Relaxed crystal structures

PaMnSi (Pnma), relaxed in r2SCAN:
{"group": "Pnma", "cell": {"a": 6.743, "b": 4.253, "c": 7.553}, "sites": [["Pa", "4c", 0.0005, 0.25, 0.2031], ["Mn", "4c", 0.182, 0.25, 0.5788], ["Si", "4c", 0.2896, 0.25, 0.9071]]}

PaMnGe (Pnma), relaxed in r2SCAN:
{"group": "Pnma", "cell": {"a": 6.897, "b": 4.34, "c": 7.607}, "sites": [["Pa", "4c", -0.0019, 0.25, 0.1988], ["Mn", "4c", 0.1884, 0.25, 0.5792], ["Ge", "4c", 0.2946, 0.25, 0.9069]]}
